Relaxed surfaces of Sc2MnS4 (Imma)

Miller indices refer to the conventional cell with roughly a = 7.5 Å, b = 7.5 Å, c = 10.7 Å. A slab's termination, or an adsorbate's site, needn't be the most stable one. Unless it was free, the lattice is the bulk crystal's, which may come from another functional.

A (110) slab (8 Mn, 32 S and 16 Sc atoms), relaxed in r2SCAN with the first 26 atoms held:
56
Lattice="10.6582 0 0 0 10.6818 0 0 0 25.558" pbc="T T F"
S 5.268 2.578 11.35
S 10.597 7.918 11.35
Sc 5.365 0 11.447
S 2.774 0.062 11.374
Mn 2.701 2.67 11.447
Sc 0.036 5.341 11.447
S 8.103 5.403 11.374
Mn 8.03 8.011 11.447
S 0.134 2.763 11.544
S 2.628 5.279 11.52
S 5.463 8.104 11.544
S 7.957 10.62 11.52
Sc 6.707 3.928 12.779
Sc 1.378 9.269 12.779
S 2.621 2.763 14.014
S 0.127 5.279 14.038
S 7.951 8.104 14.014
S 5.456 10.62 14.038
Sc 8.048 0 14.111
Mn 0.055 2.67 14.111
Sc 2.719 5.341 14.111
Mn 5.384 8.011 14.111
S 10.64 0.062 14.184
S 8.146 2.578 14.208
S 5.311 5.403 14.184
S 2.817 7.918 14.208
S 2.848 8.287 8.537
S 7.827 2.882 8.605
S 5.579 5.869 8.577
S 0.157 10.614 8.675
S 3.02 2.614 8.829
S 8.278 8.022 8.781
Sc 5.96 8.342 8.848
S 5.316 0.028 8.858
Sc 2.642 0.202 8.916
Mn 5.426 2.526 8.932
Sc 8.157 5.377 8.92
S 10.613 5.582 8.897
Mn 0.26 8.091 8.954
Sc 9.355 1.428 9.966
Sc 3.807 6.668 10.021
Sc 4.279 1.329 15.536
Sc 9.388 6.769 15.592
Sc 10.586 0.035 16.638
Mn 7.825 2.749 16.604
Sc 5.443 5.542 16.642
Mn 2.659 7.867 16.626
S 8.131 0.241 16.661
Sc 2.126 3 16.711
S 2.768 5.369 16.7
S 5.065 7.953 16.731
S 10.466 2.68 16.777
S 7.928 5.272 16.882
S 2.506 0.527 16.978
S 5.236 2.946 17.023
S 0.259 8.222 16.953

A (110) slab (8 Mn, 32 S and 16 Sc atoms), relaxed in r2SCAN with the first 28 atoms held:
56
Lattice="10.6582 0 0 0 10.6818 0 0 0 24.3227" pbc="T T F"
Sc 3.988 1.413 10.114
Sc 9.317 6.754 10.114
S 10.56 2.578 11.35
S 5.231 7.918 11.35
Sc 0 0 11.447
S 8.066 0.062 11.374
Mn 7.994 2.67 11.447
Sc 5.329 5.341 11.447
S 2.737 5.403 11.374
Mn 2.665 8.011 11.447
S 5.427 2.763 11.544
S 7.921 5.279 11.52
S 0.098 8.104 11.544
S 2.592 10.62 11.52
Sc 1.341 3.928 12.779
Sc 6.67 9.269 12.779
S 7.914 2.763 14.014
S 5.42 5.279 14.038
S 2.585 8.104 14.014
S 0.091 10.62 14.038
Sc 2.683 0 14.111
Mn 5.347 2.67 14.111
Sc 8.012 5.341 14.111
Mn 0.018 8.011 14.111
S 5.275 0.062 14.184
S 2.78 2.578 14.208
S 10.604 5.403 14.184
S 8.11 7.918 14.208
S 3.131 2.969 8.411
S 8.46 8.31 8.411
S 5.566 0.132 8.626
S 0.237 5.473 8.626
S 8.168 2.628 8.669
S 2.838 7.969 8.669
S 0.017 0.314 8.828
Sc 5.747 3.199 8.796
S 5.347 5.655 8.828
Sc 0.419 8.539 8.796
Sc 8.086 0.078 8.927
Sc 2.757 5.419 8.927
Mn 10.588 2.998 8.99
Mn 5.259 8.339 8.99
Sc 9.353 1.353 15.608
Sc 4.024 6.694 15.608
Mn 2.734 2.631 16.638
Mn 8.062 7.972 16.637
Sc 5.374 0.022 16.652
S 2.822 0.249 16.673
S 5.098 2.536 16.68
Sc 0.044 5.363 16.652
S 8.151 5.59 16.673
S 10.427 7.877 16.68
S 0.248 2.768 16.879
S 2.616 5.111 16.86
S 5.577 8.108 16.878
S 7.945 10.452 16.86

A (211) slab (16 Mn, 64 S and 32 Sc atoms), relaxed in r2SCAN with the first 44 atoms held:
112
Lattice="13.0877 0 0 -4.3487 14.4495 0 0 0 27.7496" pbc="T T F"
S 8.727 0.776 12.107
S 7.687 4.162 12.123
S 6.553 8 12.107
S 5.513 11.387 12.123
S 2.335 0.684 12.162
S 0.161 7.909 12.162
S 1.143 4.269 12.3
S -1.031 11.494 12.3
Sc -2.114 7.161 12.617
Sc -4.288 14.386 12.617
Mn 3.272 2.928 12.995
Mn 9.816 2.928 12.995
Sc 2.185 6.54 12.995
Mn 1.098 10.153 12.995
Mn 7.641 10.153 12.995
Sc 0.01 13.765 12.995
Sc 6.483 5.92 13.373
Sc 4.309 13.144 13.373
S 5.401 1.587 13.69
S 3.226 8.812 13.69
S 4.209 5.172 13.827
S 2.035 12.397 13.827
S 11.944 1.694 13.866
S 10.904 5.08 13.883
S 9.77 8.919 13.866
S 8.73 12.305 13.883
Sc 0 3.904 14.599
Sc -2.174 11.129 14.599
S 2.183 2.728 15.315
S 1.143 6.114 15.332
S 0.009 9.952 15.315
S -1.031 13.339 15.332
S 8.879 2.636 15.37
S 6.704 9.861 15.37
S 7.687 6.221 15.508
S 5.513 13.446 15.508
Sc 6.604 1.889 15.825
Sc 4.43 9.113 15.825
Sc 10.903 1.268 16.203
Mn 3.272 4.88 16.203
Mn 9.816 4.88 16.203
Sc 8.729 8.492 16.203
Mn 1.098 12.105 16.203
Mn 7.641 12.105 16.203
S 10.121 5.175 7.515
S 7.946 12.4 7.515
Sc -1.815 6.933 8.578
Sc -3.989 14.158 8.578
S 1.173 2.101 8.752
S 6.822 6.063 8.847
S -1.001 9.325 8.752
S 4.648 13.288 8.847
S 0.402 6.018 8.971
S -1.772 13.243 8.971
S 7.769 2.33 9.069
S 5.595 9.554 9.069
Sc 8.87 4.564 9.476
Sc 6.696 11.789 9.476
Mn 9.682 1.004 9.837
Mn 7.508 8.228 9.837
Mn 3.109 1.024 9.854
Mn 0.934 8.248 9.854
Sc 0.033 3.847 10.024
Sc -2.141 11.072 10.024
Sc 5.236 5.399 10.434
Sc 3.062 12.623 10.434
S 4.35 3.107 10.602
S 9.742 6.872 10.556
S 2.176 10.332 10.602
S 7.567 14.097 10.556
S 10.816 3.179 10.657
S 3.303 6.925 10.695
S 8.641 10.404 10.657
S 1.129 14.15 10.695
Sc 6.581 1.968 11.173
Sc 4.406 9.193 11.173
Sc 2.235 0.632 16.553
Sc 0.06 7.856 16.553
S 11.945 3.55 16.91
S 9.771 10.774 16.91
S 4.391 7.025 17.063
S 2.216 14.25 17.063
S 12.994 0.185 17.195
S 10.819 7.41 17.195
S 5.804 3.615 17.322
S 3.63 10.84 17.322
Sc 6.596 6.026 18.005
Sc 4.422 13.251 18.005
S 9.653 1.1 18.539
Sc 0.664 2.645 18.541
S 7.478 8.325 18.539
Sc -1.511 9.87 18.541
S 2.295 4.694 18.628
S 0.121 11.919 18.628
S 2.943 1.293 18.739
S 8.856 4.968 18.733
S 0.768 8.517 18.739
S 6.682 12.193 18.733
Sc 7.792 2.746 18.897
Sc 5.618 9.971 18.897
Mn 11.77 0.082 19.357
Sc 4.341 3.338 19.359
Mn 3.506 6.788 19.359
Mn 9.595 7.307 19.357
Sc 2.167 10.563 19.359
Mn 1.332 14.012 19.359
S 5.396 5.469 20.136
S 3.222 12.693 20.136
S 6.109 1.781 20.348
S 3.934 9.006 20.348
S -0.365 1.836 20.478
S -2.539 9.061 20.478

A (103) slab (16 Mn, 64 S and 32 Sc atoms), relaxed in r2SCAN with the first 42 atoms held:
112
Lattice="7.5622 0 0 0 24.9359 0 0 0 27.7695" pbc="T T F"
S 1.891 11.887 11.572
S 5.672 24.355 11.572
Sc 1.891 1.788 11.944
Sc 5.672 14.256 11.944
Mn 5.672 4.023 12.276
Sc 0 10.257 12.276
Sc 3.781 10.257 12.276
Mn 1.891 16.491 12.276
Sc 0 22.725 12.276
Sc 3.781 22.725 12.276
Sc 1.891 6.259 12.608
Sc 5.672 18.726 12.608
S 5.672 8.627 12.98
S 1.891 21.095 12.98
S 1.891 8.68 13.093
S 5.672 21.148 13.093
S 3.919 2.366 13.164
S 7.424 2.366 13.164
S 0.138 14.834 13.164
S 3.643 14.834 13.164
Mn 5.672 0.63 13.885
Mn 1.891 13.098 13.885
S 0.138 11.361 14.605
S 3.643 11.361 14.605
S 3.919 23.829 14.605
S 7.424 23.829 14.605
S 5.672 5.047 14.677
S 1.891 17.515 14.677
S 1.891 5.1 14.79
S 5.672 17.568 14.79
Sc 5.672 7.469 15.161
Sc 1.891 19.937 15.161
Sc 0 3.47 15.493
Sc 3.781 3.47 15.493
Mn 1.891 9.704 15.493
Sc 0 15.938 15.493
Sc 3.781 15.938 15.493
Mn 5.672 22.172 15.493
Sc 5.672 11.94 15.826
Sc 1.891 24.408 15.826
S 5.672 1.84 16.197
S 1.891 14.308 16.197
S 1.891 5.688 7.907
S 5.672 18.634 8.102
S 0.11 24.858 8.057
S 3.671 24.858 8.057
Mn 1.891 1.416 8.209
S 1.891 18.556 8.19
S 0.16 12.082 8.344
S 3.621 12.082 8.344
S 5.672 6.251 8.366
Sc 3.791 4.842 9.134
Sc 7.553 4.842 9.134
Sc 1.891 10.298 9.144
Sc 3.811 17.253 9.14
Sc 7.532 17.253 9.14
Mn 1.891 23.49 9.136
Sc 5.672 0.587 9.297
Mn 5.672 10.981 9.28
Sc 1.891 13.284 9.427
S 5.672 3.019 9.651
S 5.672 15.585 9.828
Sc 5.672 20.329 9.844
S 0.104 21.741 9.849
S 3.677 21.741 9.849
S 1.891 3.043 9.867
S 1.891 15.714 9.936
S 3.915 9.175 9.982
S 7.428 9.175 9.982
Mn 1.891 20.042 10.164
Mn 5.672 7.403 10.546
S 0.066 18.544 11.255
S 3.715 18.544 11.255
S 3.949 5.713 11.469
S 7.395 5.713 11.469
S 1.891 24.284 11.517
S 5.672 11.88 11.588
S 1.891 1.847 16.181
S 0.168 8.014 16.3
S 3.613 8.014 16.3
S 5.672 14.379 16.252
S 3.848 20.12 16.514
S 7.495 20.12 16.514
Mn 1.891 6.324 17.224
Mn 5.672 18.62 17.604
S 0.134 4.552 17.787
S 3.647 4.552 17.787
S 5.672 22.949 17.833
S 5.672 10.683 17.903
S 3.885 16.922 17.92
S 7.459 16.922 17.92
Sc 1.891 18.333 17.925
S 1.891 23.078 17.941
S 1.891 10.707 18.118
Sc 5.672 0.444 18.342
Mn 1.891 2.746 18.489
Sc 1.891 13.14 18.472
Sc 5.672 3.429 18.627
Sc 0.009 8.884 18.635
Sc 3.772 8.884 18.635
Mn 5.672 15.174 18.634
Sc 0.03 21.41 18.628
Sc 3.751 21.41 18.628
S 3.941 1.644 19.425
S 7.403 1.644 19.425
S 1.891 7.476 19.403
Mn 5.672 12.312 19.56
S 5.672 20.106 19.579
S 3.891 13.806 19.712
S 7.452 13.806 19.712
S 1.891 20.029 19.667
S 5.672 8.035 19.859

A (110) slab (16 Mn, 64 S and 32 Sc atoms), relaxed in r2SCAN with the first 52 atoms held:
112
Lattice="10.6818 0 0 0 21.3164 0 0 0 25.558" pbc="T T F"
S 2.578 0.098 11.35
S 7.918 5.427 11.35
S 2.578 10.756 11.35
S 7.918 16.085 11.35
Sc 0 0 11.447
S 0.062 2.592 11.374
Mn 2.67 2.665 11.447
Sc 5.341 5.329 11.447
S 5.403 7.921 11.374
Mn 8.011 7.994 11.447
Sc 0 10.658 11.447
S 0.062 13.25 11.374
Mn 2.67 13.323 11.447
Sc 5.341 15.987 11.447
S 5.403 18.579 11.374
Mn 8.011 18.652 11.447
S 5.279 2.737 11.52
S 2.763 5.231 11.544
S 10.62 8.066 11.52
S 8.104 10.56 11.544
S 5.279 13.395 11.52
S 2.763 15.89 11.544
S 10.62 18.725 11.52
S 8.104 21.219 11.544
Sc 9.269 3.988 12.779
Sc 3.928 9.317 12.779
Sc 9.269 14.646 12.779
Sc 3.928 19.975 12.779
S 2.763 2.744 14.014
S 5.279 5.238 14.038
S 8.104 8.073 14.014
S 10.62 10.567 14.038
S 2.763 13.402 14.014
S 5.279 15.896 14.038
S 8.104 18.731 14.014
S 10.62 21.226 14.038
Sc 5.341 2.646 14.111
Mn 2.67 5.311 14.111
Sc 0 7.975 14.111
Mn 8.011 10.64 14.111
Sc 5.341 13.305 14.111
Mn 2.67 15.969 14.111
Sc 0 18.634 14.111
Mn 8.011 21.298 14.111
S 5.403 0.055 14.184
S 7.918 2.549 14.208
S 0.062 5.384 14.184
S 2.578 7.878 14.208
S 5.403 10.713 14.184
S 7.918 13.207 14.208
S 0.062 16.042 14.184
S 2.578 18.536 14.208
S 2.957 7.392 8.411
S 8.209 2.806 8.591
S 8.151 13.516 8.619
S 0.102 16.099 8.605
S 2.638 18.619 8.58
S 2.577 2.393 8.729
S 0.41 5.036 8.652
S 5.144 10.522 8.687
S 5.274 21.17 8.651
Sc 3.029 4.785 8.78
S 7.883 7.662 8.794
S 2.54 13.574 8.765
S 8.045 18.422 8.801
Sc 0.001 2.545 8.923
S 5.424 5.261 8.898
Mn 7.934 5.254 8.937
Sc 5.461 7.994 8.91
S 0.319 10.872 8.855
Mn 2.764 11.122 8.947
Sc 10.679 13.315 8.924
S 5.193 16.177 8.88
Sc 5.367 18.678 8.934
S 0.135 21.21 8.865
Mn 8.249 15.934 8.956
Mn 2.78 21.125 8.96
Sc 2.646 16.072 9.13
Sc 10.655 18.597 9.072
Sc 6.749 1.322 9.976
Sc 1.297 6.824 10.031
Sc 6.722 11.977 9.975
Sc 6.638 17.139 15.527
Sc 1.408 1.324 15.582
Sc 1.382 11.986 15.584
Sc 7.986 7.891 16.428
Sc 5.317 5.366 16.485
Sc 5.342 0.101 16.635
Mn 8.121 2.838 16.598
Sc 0.03 5.285 16.624
Mn 2.906 8.029 16.602
Sc 5.338 10.648 16.634
Mn 8.105 12.841 16.611
Sc 0.12 15.969 16.648
Mn 2.593 18.709 16.621
S 5.475 2.753 16.693
S 10.533 7.786 16.678
S 5.66 13.091 16.703
S 0.083 18.702 16.66
S 7.917 0.253 16.829
S 2.704 5.541 16.757
S 7.881 10.389 16.793
S 2.542 16.301 16.764
Sc 8.37 19.178 16.777
S 10.615 2.793 16.908
S 2.81 10.446 16.939
S 10.484 13.441 16.871
S 5.751 18.927 16.906
S 7.978 5.344 16.979
S 5.442 7.864 16.952
S 2.868 21.157 16.967
S 8.298 16.572 17.148
